Relaxed structures: Fm-3m SnTe(100) on I4/mmm Rb2CaH4(001)

1 cell of SnTe(100) on 1 of Rb2CaH4(001), with [01-1] along [010]; the film is strained by −0.5% and −0.5% in the plane and +0.3% along its normal. The learned potential PET-MAD placed the film on the substrate, for up to three pairs of terminations. DFT then relaxed up to 6 Å on each side of the interface, with the rest of the substrate held and the rest of the film rigid, and the same atoms of each slab alone.

The interface (3 Ca, 12 H, 6 Rb, 7 Sn and 7 Te atoms), relaxed in r2SCAN+rVV10:
35
Lattice="4.459 0 0 0 4.459 0 0 0 56" pbc="T T F"
H 0 4.451 7.366
Rb 2.23 2.224 7.463
H 2.227 0.002 9.676
Ca 4.458 0.001 9.659
H 0.004 2.231 9.679
Rb 2.229 2.229 11.833
H 0 0 11.956
H 2.229 2.229 14.709
Rb 0 0 14.832
H 2.229 0 17.011
H 0 2.229 17.011
Ca 2.229 2.229 17.011
Rb 0 0 19.189
H 2.229 2.229 19.312
H 0 0 22.065
Rb 2.229 2.229 22.189
H 2.226 0.02 24.345
H 4.456 2.223 24.342
Ca 4.456 4.454 24.366
Rb 2.222 2.287 26.464
H 4.454 4.3 26.71
Sn 4.452 3.539 29.518
Te 2.222 1.025 29.693
Te 4.451 3.236 32.629
Sn 2.221 1.053 32.718
Te 2.22 0.996 35.892
Sn 4.45 3.226 35.892
Sn 2.22 0.996 39.069
Te 4.45 3.226 39.069
Te 2.22 0.996 42.246
Sn 4.45 3.226 42.246
Sn 2.212 1 45.54
Te 4.436 3.219 45.475
Sn 4.449 3.243 48.461
Te 2.211 0.992 48.569

The strained slab of Fm-3m SnTe(100) alone (7 Sn and 7 Te atoms), relaxed in r2SCAN+rVV10:
14
Lattice="4.459 0 0 0 4.459 0 0 0 33.6" pbc="T T F"
Te 2.213 1.014 7.315
Sn 4.44 3.328 7.454
Sn 2.214 1.04 10.327
Te 4.448 3.24 10.424
Te 2.218 1.034 13.626
Sn 4.448 3.263 13.626
Sn 2.218 1.034 16.804
Te 4.448 3.263 16.804
Te 2.218 1.034 19.981
Sn 4.448 3.263 19.981
Te 4.434 3.256 23.21
Sn 2.21 1.038 23.275
Sn 4.447 3.281 26.196
Te 2.209 1.029 26.303
